Relaxed point defects in Na4TeO5 (P-1)

Each is one defect in a periodic cell, named by the atoms that it adds and removes. Nearby atoms may have rearranged, and its site needn't be the most stable one. Unless it was free, the lattice is the bulk crystal's, which may come from another functional.

One Na vacancy (Na39O50Te10, charge -1), loosely relaxed in r2SCAN+rVV10:
99
Lattice="7.4498 6.4339 5.0915 3.4967 -3.1833 10.467 8.4522 -7.9562 -0.2032" pbc="T T T"
Na 2.448 -1.036 1.072
O 7.992 -5.218 1.449
Na 4.205 -3.634 1.463
O 9.608 -7.373 1.841
Na 5.078 -0.705 2.512
Na 7.011 -3.303 2.875
O 8.992 -2.115 2.979
O 3.371 -2.159 3.1
O 10.671 -4.2 3.403
Na 8.908 -5.859 3.463
O 5.044 -4.289 3.505
Na 5.976 2.084 3.545
Na 7.811 -0.402 3.959
Na 2.23 -0.342 3.994
O 9.879 0.7 4.01
O 4.277 0.64 4.189
O 11.35 -1.628 4.423
Te 9.78 -2.976 4.511
O 5.721 -1.694 4.547
Te 6.999 4.958 4.543
O 13.856 -3.985 4.633
Te 4.156 -3.02 4.628
O 8.189 -3.972 4.79
Na 11.673 -5.53 4.91
Na 5.996 -5.565 5.123
Na 8.824 2.444 5.07
O 9.419 -7.135 5.332
O 12.287 0.906 5.282
O 14.754 -1.433 5.492
O 6.653 0.866 5.46
Te 10.686 -0.067 5.574
O 9.109 -1.403 5.683
Te 5.044 -0.108 5.735
O 3.477 -1.457 5.804
O 10.599 -3.761 6.068
Na 12.661 -2.668 6.077
O 7.813 4.204 6.113
O 4.958 -3.807 6.191
Na 7.007 -2.692 6.262
O 12.584 -6.795 6.636
Na 8.798 -5.241 6.614
O 9.796 1.192 6.697
Na 6.005 2.748 6.695
O 11.472 -0.927 7.103
Na 10.604 -7.805 7.231
Na 13.481 0.23 7.18
O 5.81 -0.976 7.265
Na 7.82 0.21 7.364
Na 15.356 -2.336 7.529
Na 9.706 -2.341 7.686
Na 4.023 -2.39 7.816
Na 11.595 -4.908 8.016
O 13.6 -3.747 8.126
Na 8.804 3.098 8.133
Na 5.925 -4.916 8.19
O 7.945 -3.764 8.243
Na 13.354 -7.449 8.659
O 9.618 -5.886 8.662
Na 10.606 0.547 8.751
O 6.819 2.08 8.751
Na 12.402 -2.019 9.111
O 11.542 -8.932 9.229
O 14.466 -0.907 9.155
Na 6.735 -2.062 9.296
O 8.79 -0.928 9.291
O 15.94 -3.262 9.555
Te 14.38 -4.608 9.659
O 10.306 -3.282 9.679
Te 8.736 -4.611 9.783
O 4.601 -3.312 9.817
O 12.774 -5.573 9.947
O 10.015 2.436 10
O 7.126 -5.578 10.074
Na 10.536 -7.163 10.294
Na 7.511 0.632 10.429
O 5.495 -0.735 10.647
O 11.226 -0.74 10.556
Te 15.271 -1.677 10.716
Te 12.384 -9.674 10.798
O 13.707 -3.022 10.819
O 8.076 -3.061 10.919
Te 9.605 -1.687 10.858
O 15.171 -5.38 11.222
Na 17.231 -4.288 11.256
O 9.532 -5.389 11.35
Na 11.583 -4.281 11.409
Na 13.376 -6.868 11.811
O 14.377 -0.415 11.837
Na 10.577 1.161 11.83
O 8.792 -0.391 11.959
O 16.049 -2.534 12.249
O 10.394 -2.556 12.387
Na 12.382 -1.368 12.484
Na 14.286 -3.948 12.847
Na 16.195 -6.69 13.113
O 9.701 2.615 13.474
Na 15.193 -1.037 13.892
O 11.402 0.517 13.892
Na 16.952 -3.62 14.273

One Te vacancy (Na40O50Te9, charge -6), loosely relaxed in r2SCAN+rVV10:
99
Lattice="7.4498 6.4339 5.0915 3.4967 -3.1833 10.467 8.4522 -7.9562 -0.2032" pbc="T T T"
Na 2.237 -1.011 0.987
Na 4.319 -3.7 1.49
O 7.68 -4.761 1.809
Na 3.102 1.771 1.881
O 10.041 -7.574 2.275
Na 5.001 -0.742 2.515
Na 6.929 -3.226 3.003
O 8.982 -2.067 3.024
Na 8.886 -5.943 3.207
O 3.394 -2.199 3.161
O 10.642 -4.222 3.366
O 4.971 -4.307 3.58
Na 6.07 2.029 3.553
Na 7.811 -0.413 3.997
O 9.871 0.679 4.014
Na 2.26 -0.44 4.249
O 4.332 0.614 4.198
O 11.323 -1.673 4.41
Te 9.758 -3.006 4.488
Te 6.973 4.923 4.532
O 5.744 -1.698 4.591
Te 4.131 -3.043 4.699
O 5.362 3.786 4.732
Na 11.766 -5.485 4.848
O 8.148 -3.898 4.895
Na 6.201 -5.435 5.002
Na 8.846 2.421 5.081
O 12.266 0.857 5.248
O 9.324 -7.019 5.34
O 14.55 -1.771 5.46
O 6.714 0.831 5.507
Te 10.692 -0.108 5.579
O 9.121 -1.417 5.709
Te 5.08 -0.105 5.781
O 3.498 -1.477 5.859
O 10.59 -3.806 6.049
Na 12.676 -2.776 6.033
O 7.787 4.063 6.107
O 4.961 -3.828 6.237
Na 6.969 -2.666 6.374
O 12.646 -6.716 6.592
Na 8.757 -5.206 6.627
O 9.817 1.156 6.714
Na 6.018 2.772 6.684
Na 13.811 -0.002 6.809
Na 10.525 -7.644 7.094
O 11.502 -0.978 7.088
O 5.813 -0.969 7.301
Na 15.568 -2.207 7.403
Na 7.766 0.267 7.549
Na 9.709 -2.374 7.676
Na 11.64 -5.036 8.037
Na 3.902 -2.276 8.043
O 13.575 -3.736 8.115
Na 8.79 3.292 8.115
Na 5.818 -4.966 8.205
O 7.871 -3.725 8.271
O 9.573 -5.817 8.656
Na 10.708 0.543 8.737
O 6.902 2.205 8.715
O 11.264 -8.59 8.758
Na 13.221 -7.587 8.809
Na 12.417 -1.997 9.051
O 14.413 -0.894 9.118
O 8.93 -0.911 9.258
Na 6.436 -2.071 9.421
O 15.917 -3.193 9.544
Te 14.393 -4.578 9.647
O 4.607 -3.689 9.584
O 10.297 -3.275 9.678
Te 8.675 -4.598 9.79
O 12.799 -5.528 9.953
O 7.106 -5.626 10.079
O 9.959 2.432 10.067
Na 10.582 -7.266 10.321
Na 7.813 0.887 10.373
O 11.261 -0.747 10.582
O 6.076 -0.313 10.585
Te 15.214 -1.621 10.677
O 13.651 -2.98 10.806
Te 9.637 -1.698 10.844
O 8.049 -3.007 10.921
O 15.223 -5.25 11.222
O 9.465 -5.338 11.349
Na 11.561 -4.388 11.427
Na 17.266 -4.184 11.387
Na 13.17 -7.136 11.678
O 14.321 -0.344 11.819
Na 10.604 1.147 11.885
O 8.811 -0.452 11.984
O 15.961 -2.465 12.205
O 10.406 -2.618 12.369
Na 12.373 -1.361 12.501
Na 14.292 -3.936 12.837
Na 16.144 -6.594 13.085
O 9.622 2.527 13.405
Na 15.276 -1.061 13.875
O 11.301 0.305 13.872
Na 17.211 -3.581 14.371

One Te vacancy (Na40O50Te9, charge -5, atomic moments summing to 0.8 μB), loosely relaxed in r2SCAN+rVV10:
99
Lattice="7.4498 6.4339 5.0915 3.4967 -3.1833 10.467 8.4522 -7.9562 -0.2032" pbc="T T T"
Na 2.244 -1.011 0.989
Na 4.289 -3.692 1.487
O 7.688 -4.79 1.795
Na 3.158 1.778 1.934
O 10.023 -7.523 2.252
Na 5.019 -0.751 2.515
Na 6.929 -3.233 2.98
O 8.982 -2.082 3.018
O 3.38 -2.186 3.161
Na 8.876 -5.921 3.256
O 10.651 -4.225 3.368
O 4.971 -4.292 3.572
Na 6.071 2.04 3.551
Na 7.813 -0.415 3.988
O 9.872 0.674 4.014
Na 2.247 -0.427 4.223
O 4.322 0.62 4.187
O 11.323 -1.674 4.409
Te 9.763 -3.006 4.491
Te 6.977 4.931 4.534
O 5.731 -1.696 4.586
Te 4.127 -3.035 4.693
O 5.369 3.797 4.735
Na 11.786 -5.468 4.862
O 8.155 -3.915 4.88
Na 6.206 -5.429 5.003
Na 8.837 2.42 5.077
O 12.266 0.86 5.249
O 9.344 -7.044 5.351
O 14.559 -1.756 5.46
O 6.702 0.827 5.491
Te 10.691 -0.109 5.575
O 9.119 -1.424 5.703
Te 5.072 -0.107 5.767
O 3.491 -1.462 5.851
O 10.591 -3.802 6.048
Na 12.681 -2.769 6.029
O 7.794 4.074 6.112
O 4.953 -3.816 6.229
Na 6.974 -2.673 6.362
O 12.637 -6.732 6.592
Na 8.767 -5.214 6.626
O 9.813 1.153 6.708
Na 6.023 2.77 6.68
Na 13.786 -0.014 6.82
Na 10.539 -7.662 7.13
O 11.496 -0.976 7.086
O 5.811 -0.97 7.289
Na 15.553 -2.208 7.405
Na 7.78 0.252 7.508
Na 9.707 -2.372 7.677
Na 11.636 -5.01 8.041
Na 3.914 -2.284 8.031
O 13.589 -3.732 8.117
Na 8.785 3.26 8.107
Na 5.818 -4.965 8.207
O 7.879 -3.733 8.271
O 9.579 -5.824 8.659
Na 10.698 0.546 8.736
O 6.886 2.178 8.721
O 11.318 -8.58 8.815
Na 13.264 -7.549 8.78
Na 12.424 -1.989 9.054
O 14.43 -0.899 9.129
O 8.899 -0.918 9.264
Na 6.444 -2.102 9.406
O 15.928 -3.203 9.549
Te 14.397 -4.575 9.646
O 4.613 -3.675 9.591
O 10.288 -3.279 9.678
Te 8.679 -4.601 9.789
O 12.802 -5.528 9.951
O 7.108 -5.619 10.082
O 9.96 2.438 10.057
Na 10.549 -7.241 10.334
Na 7.787 0.862 10.371
O 11.245 -0.75 10.574
O 6.035 -0.361 10.609
Te 15.224 -1.632 10.688
O 13.668 -2.984 10.807
Te 9.629 -1.703 10.842
O 8.045 -3.015 10.925
O 15.217 -5.273 11.217
O 9.468 -5.34 11.35
Na 11.563 -4.374 11.42
Na 17.261 -4.203 11.372
Na 13.166 -7.111 11.699
O 14.33 -0.358 11.821
Na 10.597 1.151 11.881
O 8.79 -0.454 11.978
O 15.977 -2.477 12.217
O 10.398 -2.613 12.367
Na 12.366 -1.353 12.499
Na 14.293 -3.943 12.838
Na 16.151 -6.569 13.114
O 9.631 2.545 13.406
Na 15.251 -1.058 13.879
O 11.301 0.318 13.871
Na 17.209 -3.577 14.371

One interstitial O atom (Na40O51Te10, charge -2), loosely relaxed in r2SCAN+rVV10:
101
Lattice="7.4498 6.4339 5.0915 3.4967 -3.1833 10.467 8.4522 -7.9562 -0.2032" pbc="T T T"
Na 2.414 -1.089 1.118
O 7.961 -5.208 1.444
Na 4.187 -3.664 1.463
O 9.649 -7.326 1.853
Na 3.226 1.802 2.14
Na 5.052 -0.752 2.575
Na 6.901 -3.276 2.94
O 8.955 -2.158 2.96
O 3.302 -2.237 3.054
O 10.675 -4.246 3.367
Na 8.84 -5.894 3.503
O 4.973 -4.396 3.486
Na 6.03 2.152 3.555
Na 7.759 -0.442 3.952
O 9.85 0.684 3.979
O 4.215 0.869 3.988
Na 2.294 -0.433 4.146
O 11.33 -1.647 4.369
Te 9.761 -3.008 4.483
O 5.653 -1.869 4.46
Te 7.023 5.012 4.522
O 13.879 -3.908 4.629
Te 4.053 -3.114 4.629
O 8.194 -4.024 4.797
Na 11.786 -5.393 5.002
Na 6.116 -5.481 5.118
Na 8.808 2.435 5.052
O 9.35 -7.227 5.312
O 12.26 0.885 5.257
O 6.737 0.942 5.395
O 14.77 -1.396 5.511
Te 10.662 -0.081 5.542
O 9.097 -1.42 5.629
Te 5.085 0.018 5.726
O 3.152 -1.858 5.76
O 10.59 -3.701 6.045
Na 12.66 -2.666 6.105
O 7.851 4.27 6.091
O 4.925 -3.908 6.184
Na 6.929 -2.69 6.245
Na 9.049 -5.357 6.617
O 13.008 -6.235 6.69
O 9.781 1.169 6.667
Na 6.207 2.93 6.696
Na 10.608 -8.34 7.047
O 11.582 -6.499 6.967
O 11.445 -0.963 7.063
Na 13.42 0.291 7.195
Na 7.821 0.224 7.345
O 5.964 -0.951 7.39
Na 15.371 -2.289 7.558
Na 4.13 -2.377 7.743
Na 9.624 -2.342 7.674
Na 5.942 -4.94 8.129
O 13.571 -3.682 8.148
Na 8.822 3.056 8.097
Na 11.491 -4.729 8.183
O 7.892 -3.734 8.295
Na 13.327 -7.414 8.616
O 9.509 -5.855 8.744
Na 10.654 0.466 8.704
O 6.824 2.143 8.748
Na 12.371 -1.977 9.118
O 11.559 -8.932 9.225
O 14.403 -0.906 9.164
Na 6.733 -1.976 9.27
O 8.81 -0.933 9.31
Te 14.331 -4.597 9.647
O 15.866 -3.275 9.575
O 10.242 -3.262 9.722
Te 8.64 -4.604 9.828
O 4.606 -3.269 9.827
O 9.94 2.195 9.9
O 12.726 -5.551 9.964
O 7.039 -5.574 10.112
Na 10.657 -7.058 10.204
Na 7.857 0.893 10.307
O 11.208 -0.746 10.596
Te 15.199 -1.698 10.73
O 5.496 -0.705 10.725
Te 12.363 -9.65 10.797
O 13.632 -3.021 10.83
Te 9.595 -1.68 10.883
O 8.01 -3.009 10.988
O 15.113 -5.392 11.219
Na 17.17 -4.411 11.186
O 9.468 -5.359 11.39
Na 11.524 -4.27 11.433
Na 13.33 -6.819 11.796
Na 10.596 1.156 11.829
O 14.345 -0.417 11.853
O 8.714 -0.385 11.969
O 15.948 -2.595 12.258
O 10.366 -2.544 12.414
Na 12.373 -1.373 12.489
Na 14.215 -3.95 12.831
Na 16.165 -6.497 13.179
O 9.72 2.67 13.466
Na 15.203 -1.025 13.89
O 11.403 0.548 13.889
Na 16.944 -3.598 14.28

One interstitial O atom (Na40O51Te10, charge -1, atomic moments summing to 0.8 μB), loosely relaxed in r2SCAN+rVV10:
101
Lattice="7.4498 6.4339 5.0915 3.4967 -3.1833 10.467 8.4522 -7.9562 -0.2032" pbc="T T T"
Na 2.414 -1.087 1.1
O 7.969 -5.207 1.443
Na 4.192 -3.672 1.455
O 9.658 -7.326 1.855
Na 3.212 1.8 2.158
Na 5.074 -0.776 2.53
Na 6.945 -3.311 2.895
O 8.982 -2.172 2.951
O 3.318 -2.22 3.069
O 10.691 -4.271 3.383
Na 8.833 -5.885 3.501
O 4.983 -4.356 3.493
Na 6.043 2.139 3.564
Na 7.826 -0.442 3.906
O 9.862 0.682 3.983
Na 2.213 -0.454 4.123
O 4.22 0.752 4.061
O 11.335 -1.658 4.38
Te 9.771 -3.015 4.484
O 5.688 -1.793 4.481
Te 7.024 5.001 4.527
O 13.884 -3.924 4.636
Te 4.062 -3.098 4.627
O 8.188 -4.015 4.781
Na 8.866 2.464 5.043
Na 6.084 -5.496 5.105
Na 11.722 -5.459 5.061
O 9.361 -7.193 5.326
O 12.26 0.88 5.266
O 6.74 0.864 5.356
O 14.777 -1.4 5.512
O 9.097 -1.423 5.629
Te 10.659 -0.086 5.551
Te 5.134 -0.096 5.653
O 3.254 -1.727 5.761
O 10.574 -3.717 6.056
Na 12.651 -2.679 6.11
O 7.857 4.261 6.096
O 4.922 -3.871 6.176
Na 6.969 -2.726 6.243
O 13.086 -6.409 6.589
Na 8.927 -5.308 6.622
O 9.775 1.172 6.673
Na 6.198 2.923 6.702
Na 10.548 -8.195 7.127
O 11.716 -6.469 7.087
O 11.439 -0.959 7.078
Na 13.436 0.257 7.171
O 5.896 -0.978 7.298
Na 7.809 0.227 7.34
Na 15.362 -2.29 7.551
Na 9.624 -2.327 7.673
Na 4.078 -2.384 7.772
Na 5.932 -4.946 8.134
O 13.574 -3.698 8.141
Na 8.811 3.066 8.096
Na 11.457 -4.67 8.228
O 7.885 -3.74 8.276
Na 13.303 -7.394 8.622
O 9.513 -5.86 8.718
Na 10.621 0.497 8.714
O 6.822 2.134 8.751
Na 12.383 -1.957 9.112
O 11.557 -8.935 9.225
O 14.416 -0.894 9.156
Na 6.708 -1.999 9.257
O 8.777 -0.923 9.311
O 15.878 -3.256 9.569
Te 14.339 -4.594 9.653
O 10.226 -3.255 9.712
Te 8.637 -4.613 9.812
O 4.609 -3.274 9.828
O 9.938 2.28 9.945
O 12.737 -5.539 9.982
O 7.039 -5.581 10.103
Na 10.646 -7.064 10.208
Na 7.787 0.869 10.338
O 11.183 -0.734 10.586
Te 15.204 -1.677 10.729
O 5.504 -0.71 10.709
Te 12.368 -9.651 10.797
O 13.644 -3.004 10.819
Te 9.577 -1.681 10.878
O 7.999 -3.02 10.975
O 15.135 -5.371 11.224
Na 17.185 -4.34 11.208
O 9.47 -5.366 11.372
Na 11.525 -4.265 11.419
Na 13.35 -6.819 11.798
O 14.341 -0.398 11.846
Na 10.578 1.152 11.836
O 8.69 -0.408 11.986
O 15.948 -2.578 12.254
O 10.354 -2.547 12.404
Na 12.369 -1.373 12.479
Na 14.225 -3.948 12.829
Na 16.169 -6.483 13.203
O 9.721 2.663 13.471
Na 15.19 -1.037 13.889
O 11.403 0.541 13.888
Na 16.938 -3.61 14.29

One interstitial Te atom (Na40O50Te11, charge +4), loosely relaxed in r2SCAN+rVV10:
101
Lattice="7.4498 6.4339 5.0915 3.4967 -3.1833 10.467 8.4522 -7.9562 -0.2032" pbc="T T T"
Na 2.394 -1.131 1.11
Na 4.197 -3.633 1.446
O 8.027 -5.193 1.492
O 9.715 -7.325 1.915
Na 3.299 1.662 2.067
Na 5.137 -0.768 2.474
Na 6.963 -3.331 2.758
O 8.923 -2.004 2.753
O 3.397 -2.175 3.08
O 10.694 -4.138 3.385
Na 8.897 -5.821 3.511
O 5.06 -4.338 3.455
Na 6.112 2.173 3.529
Na 7.778 -0.316 3.869
Na 2.196 -0.453 4.049
O 9.888 0.644 4.023
O 4.242 0.65 4.094
Te 9.692 -2.805 4.216
O 11.327 -1.721 4.406
O 5.765 -1.687 4.475
O 13.859 -3.873 4.588
Te 4.181 -3.076 4.567
Te 7.036 5.031 4.555
Na 12.107 -5.256 4.692
O 8.272 -3.886 4.717
Na 8.831 2.469 5.054
O 12.273 0.893 5.329
O 9.476 -7.012 5.425
O 6.629 0.907 5.385
O 9.125 -1.509 5.602
O 14.817 -1.388 5.563
Te 5.092 -0.16 5.588
Te 10.672 -0.043 5.613
O 3.538 -1.46 5.77
O 5.025 -3.812 6.124
Na 12.74 -2.669 6.148
O 7.799 4.217 6.11
Na 7.007 -2.612 6.192
O 12.591 -6.739 6.48
O 10.723 -4.848 6.452
Na 8.319 -5.038 6.571
O 9.744 1.165 6.707
Na 6.021 2.813 6.678
Te 10.623 -6.621 6.998
O 11.419 -1.022 7.077
O 5.808 -0.899 7.193
Na 13.497 0.264 7.21
Na 10.756 -9.405 7.447
Na 7.731 0.342 7.382
Na 15.422 -2.303 7.551
Na 9.567 -2.251 7.718
Na 4.381 -2.523 7.81
O 13.624 -3.634 8.135
Na 8.826 3.081 8.068
Na 5.904 -4.946 8.218
O 7.867 -3.693 8.276
Na 11.554 -4.37 8.46
O 9.517 -5.859 8.635
Na 13.365 -7.44 8.654
Na 10.554 0.553 8.734
O 6.817 2.142 8.725
Na 12.446 -1.863 9.11
O 14.574 -0.834 9.209
O 11.629 -8.903 9.307
Na 6.731 -1.98 9.285
O 8.763 -0.87 9.325
Te 14.354 -4.581 9.623
O 15.945 -3.185 9.599
O 10.196 -3.201 9.698
Te 8.615 -4.518 9.833
O 12.743 -5.529 9.887
O 4.651 -3.275 9.89
O 10.04 2.411 9.969
O 7.08 -5.572 10.077
Na 13.19 0.717 10.233
Na 10.499 -7.179 10.291
Na 7.532 0.724 10.386
O 11.206 -0.67 10.568
O 5.567 -0.706 10.742
O 13.674 -2.973 10.819
Te 15.2 -1.708 10.759
Te 12.429 -9.649 10.862
Te 9.59 -1.605 10.881
Na 17.119 -4.47 11.05
O 7.994 -2.994 10.978
O 15.104 -5.339 11.207
O 9.509 -5.354 11.285
Na 11.535 -4.21 11.373
Na 13.322 -6.8 11.7
Na 10.568 1.212 11.849
O 14.367 -0.418 11.867
O 8.697 -0.358 12.004
O 16.079 -2.504 12.242
O 10.364 -2.502 12.376
Na 12.347 -1.33 12.497
Na 14.31 -3.865 12.814
Na 16.234 -6.438 13.098
O 9.769 2.779 13.484
Na 15.171 -1.044 13.938
O 11.387 0.583 13.884
Na 16.91 -3.685 14.521

One interstitial Te atom (Na40O50Te11, charge +3, atomic moments summing to 0.8 μB), loosely relaxed in r2SCAN+rVV10:
101
Lattice="7.4498 6.4339 5.0915 3.4967 -3.1833 10.467 8.4522 -7.9562 -0.2032" pbc="T T T"
Na 2.4 -1.119 1.107
Na 4.179 -3.635 1.442
O 8.013 -5.214 1.478
O 9.714 -7.33 1.901
Na 3.263 1.751 2.108
Na 5.135 -0.753 2.478
Na 6.988 -3.33 2.79
O 8.97 -2.083 2.851
O 3.387 -2.164 3.084
O 10.711 -4.237 3.287
Na 8.886 -5.83 3.5
O 5.053 -4.32 3.453
Na 6.114 2.168 3.526
Na 7.839 -0.355 3.912
Na 2.19 -0.449 4.042
O 9.882 0.722 3.997
O 4.23 0.654 4.1
Te 9.732 -2.944 4.326
O 11.393 -1.57 4.399
O 5.748 -1.678 4.474
Te 7.035 5.029 4.55
O 13.861 -3.875 4.591
Te 4.175 -3.069 4.567
Na 12.096 -5.256 4.708
O 8.15 -3.957 4.683
Na 8.839 2.475 5.051
O 12.269 0.937 5.332
O 9.473 -7.04 5.425
O 6.615 0.915 5.378
O 14.822 -1.394 5.55
Te 5.087 -0.157 5.59
Te 10.661 -0.044 5.58
O 9.083 -1.337 5.662
O 3.526 -1.458 5.775
O 5.018 -3.801 6.126
Na 12.719 -2.62 6.115
O 7.802 4.221 6.105
Na 7.034 -2.589 6.155
O 12.585 -6.755 6.496
O 10.717 -4.903 6.475
Na 8.333 -5.041 6.568
O 9.782 1.217 6.697
Na 6.022 2.813 6.676
Te 10.612 -6.668 7.016
O 11.437 -0.985 7.091
O 5.812 -0.901 7.189
Na 13.462 0.287 7.201
Na 7.791 0.289 7.311
Na 10.732 -9.44 7.449
Na 15.412 -2.304 7.546
Na 9.592 -2.23 7.696
Na 4.38 -2.514 7.806
Na 8.843 3.043 8.042
O 13.621 -3.641 8.129
Na 5.912 -4.94 8.21
O 7.889 -3.691 8.271
Na 11.554 -4.381 8.456
O 9.514 -5.882 8.649
Na 13.372 -7.441 8.653
Na 10.569 0.551 8.716
O 6.814 2.134 8.716
Na 12.436 -1.852 9.097
O 14.569 -0.851 9.202
O 11.628 -8.907 9.291
Na 6.741 -1.98 9.28
O 8.775 -0.872 9.328
Te 14.351 -4.589 9.617
O 15.939 -3.194 9.592
O 10.211 -3.204 9.699
Te 8.628 -4.512 9.834
O 12.741 -5.536 9.888
O 4.653 -3.276 9.878
O 10.037 2.412 9.968
O 7.083 -5.549 10.075
Na 13.261 0.768 10.213
Na 10.44 -7.218 10.312
Na 7.535 0.72 10.382
O 11.217 -0.667 10.578
O 5.563 -0.708 10.726
O 13.668 -2.984 10.816
Te 15.191 -1.718 10.757
Te 12.428 -9.651 10.851
Te 9.602 -1.606 10.883
Na 17.11 -4.475 11.042
O 8.002 -2.986 10.976
O 15.103 -5.344 11.196
O 9.51 -5.349 11.292
Na 11.555 -4.242 11.423
Na 13.31 -6.796 11.729
Na 10.571 1.211 11.844
O 14.371 -0.417 11.861
O 8.709 -0.356 12.002
O 16.065 -2.519 12.236
O 10.371 -2.507 12.379
Na 12.361 -1.345 12.521
Na 14.265 -3.89 12.843
Na 16.196 -6.405 13.126
O 9.769 2.773 13.479
Na 15.15 -1.047 13.943
O 11.391 0.587 13.88
Na 16.896 -3.67 14.535

O in place of one Na atom (Na39O51Te10, charge +1), loosely relaxed in r2SCAN+rVV10:
100
Lattice="7.4498 6.4339 5.0915 3.4967 -3.1833 10.467 8.4522 -7.9562 -0.2032" pbc="T T T"
Na 2.465 -1.132 1.089
O 8.078 -5.269 1.474
Na 4.21 -3.678 1.47
O 9.665 -7.441 1.903
Na 5.005 -0.732 2.522
Na 6.98 -3.252 2.901
O 8.975 -2.113 2.982
O 3.345 -2.188 3.114
O 10.653 -4.204 3.41
Na 8.945 -5.861 3.508
O 5.034 -4.3 3.52
Na 5.889 2.088 3.572
Na 7.797 -0.418 3.997
O 9.869 0.682 4.02
Na 2.208 -0.383 4.057
O 4.236 0.624 4.203
O 11.343 -1.638 4.424
Te 9.76 -2.988 4.514
O 5.695 -1.7 4.547
Te 6.993 4.932 4.536
O 13.831 -3.954 4.617
Te 4.142 -3.037 4.637
O 8.165 -3.98 4.792
Na 11.645 -5.541 4.916
Na 6.244 -5.388 5.097
Na 8.829 2.425 5.066
O 9.405 -7.127 5.348
O 12.301 0.882 5.291
O 6.629 0.873 5.443
O 14.777 -1.394 5.506
Te 10.691 -0.074 5.583
O 9.105 -1.42 5.685
Te 5.034 -0.111 5.745
O 3.47 -1.483 5.825
O 10.58 -3.776 6.069
Na 12.625 -2.681 6.113
O 7.787 4.198 6.103
O 4.962 -3.81 6.198
Na 7.01 -2.691 6.243
Na 8.833 -5.264 6.605
O 12.591 -6.811 6.667
O 9.798 1.187 6.703
Na 5.976 2.75 6.693
O 11.463 -0.942 7.119
Na 10.598 -7.763 7.203
Na 13.47 0.261 7.22
O 5.829 -0.988 7.259
Na 7.831 0.178 7.289
Na 15.311 -2.349 7.557
Na 9.707 -2.385 7.653
Na 4.077 -2.393 7.832
Na 11.618 -4.94 8.012
Na 5.954 -5.032 8.124
O 13.561 -3.725 8.149
Na 8.802 3.112 8.085
O 7.964 -3.852 8.223
O 9.649 -5.974 8.648
Na 13.534 -7.414 8.673
Na 10.656 0.548 8.729
O 6.826 2.138 8.735
Na 12.391 -1.949 9.146
Na 6.711 -2.142 9.178
O 14.453 -0.878 9.167
O 11.895 -8.884 9.325
O 8.709 -0.976 9.267
O 15.91 -3.231 9.57
Te 8.705 -4.749 9.741
Te 14.365 -4.583 9.666
O 10.303 -3.292 9.675
O 4.643 -3.324 9.876
O 12.786 -5.597 9.969
O 9.987 2.411 10.023
O 7.101 -5.68 10.05
Na 10.728 -7.106 10.299
Na 8.015 1.046 10.271
O 10.976 -0.683 10.648
Te 9.508 -1.854 10.745
Te 15.25 -1.654 10.731
O 8.024 -3.178 10.84
O 13.677 -3.005 10.832
Te 12.392 -9.796 10.897
O 5.849 -0.789 10.864
O 15.198 -5.346 11.219
Na 17.25 -4.194 11.249
O 9.532 -5.412 11.329
Na 11.584 -4.283 11.433
Na 13.43 -6.831 11.833
O 14.333 -0.405 11.847
Na 10.686 1.238 11.845
O 8.099 -0.577 11.892
O 6.795 -1.136 12.052
O 16.04 -2.52 12.26
O 10.202 -2.503 12.387
Na 12.32 -1.383 12.464
Na 14.259 -3.918 12.854
Na 16.074 -6.432 13.233
O 9.735 2.659 13.494
Na 15.18 -1.11 13.885
O 11.36 0.488 13.874
Na 16.987 -3.554 14.283

O in place of one Na atom (Na39O51Te10, charge +3), loosely relaxed in r2SCAN+rVV10:
100
Lattice="7.4498 6.4339 5.0915 3.4967 -3.1833 10.467 8.4522 -7.9562 -0.2032" pbc="T T T"
Na 2.4 -1.14 1.102
O 7.985 -5.252 1.44
Na 4.21 -3.692 1.464
O 9.616 -7.386 1.845
O 3.487 1.183 2.048
Na 5.278 -0.883 2.49
Na 7.105 -3.461 2.818
O 8.966 -2.126 2.993
O 3.424 -2.125 3.113
O 3.996 0.947 3.254
O 10.663 -4.19 3.406
Na 8.934 -5.863 3.485
O 5.082 -4.279 3.488
Na 6.094 2.187 3.548
Na 2.12 -0.445 4.03
Na 7.856 -0.391 3.973
O 9.875 0.691 4.026
O 11.321 -1.636 4.445
Te 9.769 -2.975 4.529
Te 4.171 -3.062 4.598
O 5.739 -1.621 4.589
Te 7.004 4.95 4.553
O 13.854 -3.982 4.65
O 8.187 -3.995 4.795
Na 11.769 -5.442 4.85
Na 9.018 2.556 5.045
Na 6.095 -5.531 5.103
O 9.435 -7.183 5.328
O 6.489 0.834 5.35
O 12.274 0.884 5.293
O 14.781 -1.4 5.52
Te 10.67 -0.078 5.598
O 9.09 -1.416 5.709
O 3.52 -1.384 5.795
Te 5.146 -0.305 5.932
O 10.589 -3.777 6.084
Na 12.648 -2.651 6.09
O 7.804 4.198 6.123
O 4.987 -3.744 6.178
Na 7.085 -2.747 6.296
O 12.579 -6.868 6.462
Na 8.833 -5.304 6.547
O 9.783 1.204 6.705
Na 6.024 2.746 6.686
O 11.45 -0.933 7.129
Na 10.59 -7.852 7.2
Na 13.476 0.2 7.168
O 5.916 -1.042 7.432
Na 15.312 -2.371 7.535
Na 7.873 0.258 7.463
Na 9.709 -2.339 7.739
Na 3.998 -2.446 7.843
Na 11.624 -4.933 7.919
Na 5.94 -4.962 8.137
O 13.571 -3.761 8.11
Na 8.762 3.093 8.159
O 7.935 -3.798 8.303
O 9.677 -5.974 8.583
Na 13.343 -7.415 8.697
Na 10.632 0.553 8.743
O 6.768 2.045 8.75
Na 12.45 -1.983 9.082
O 14.503 -0.914 9.144
O 11.575 -8.924 9.199
Na 6.717 -2.104 9.366
O 8.747 -0.948 9.394
O 15.924 -3.294 9.545
Te 14.342 -4.612 9.649
Te 8.766 -4.788 9.682
O 12.713 -5.563 9.923
O 4.606 -3.302 9.854
O 10.041 -3.266 9.862
O 10.026 2.457 10
O 7.126 -5.621 10.072
Na 10.629 -7.159 10.274
O 11.285 -0.71 10.544
Na 7.456 0.647 10.482
Te 15.273 -1.707 10.713
O 5.474 -0.743 10.684
Te 12.351 -9.686 10.778
O 13.689 -3.013 10.803
Te 9.657 -1.509 10.959
O 15.106 -5.389 11.214
O 9.508 -5.433 11.304
Na 17.162 -4.362 11.27
Na 11.583 -4.251 11.415
O 7.717 -2.69 11.477
Na 13.358 -6.853 11.832
O 14.408 -0.417 11.83
Na 10.658 1.252 11.857
O 8.902 -0.178 12.012
O 16.048 -2.574 12.236
O 10.372 -2.495 12.425
Na 12.448 -1.39 12.485
Na 14.269 -3.967 12.848
Na 16.178 -6.602 13.15
O 9.709 2.634 13.514
Na 15.204 -1.149 13.857
O 11.431 0.536 13.909
Na 16.931 -3.62 14.277
